Relaxed surfaces of ThN (Fm-3m)

Miller indices refer to the conventional cell with roughly a = 5.2 Å. A slab's termination, or an adsorbate's site, needn't be the most stable one. Unless it was free, the lattice is the bulk crystal's, which may come from another functional.

A (100) slab (3 N and 3 Th atoms), relaxed in r2SCAN:
6
Lattice="3.6552 0 0 0 3.6552 0 0 0 20.7892" pbc="T T F"
N 1.828 1.828 7.827
Th 0 0 7.92
N 0 0 10.395
Th 1.828 1.828 10.395
Th 0 0 12.869
N 1.828 1.828 12.962

A (100) slab (6 N and 6 Th atoms), relaxed in r2SCAN with the first 8 atoms held:
12
Lattice="3.6552 3.6552 0 -3.6552 3.6552 0 0 0 20.7892" pbc="T T F"
N -1.828 1.828 6.577
N 1.828 1.828 6.577
Th 0 0 6.67
Th 0 3.655 6.67
N 0 0 9.145
Th -1.828 1.828 9.145
Th 1.828 1.828 9.145
N 0 3.655 9.145
Th 0 3.656 11.625
Th 0 7.31 11.625
N -1.823 5.483 11.705
N 1.823 5.483 11.705
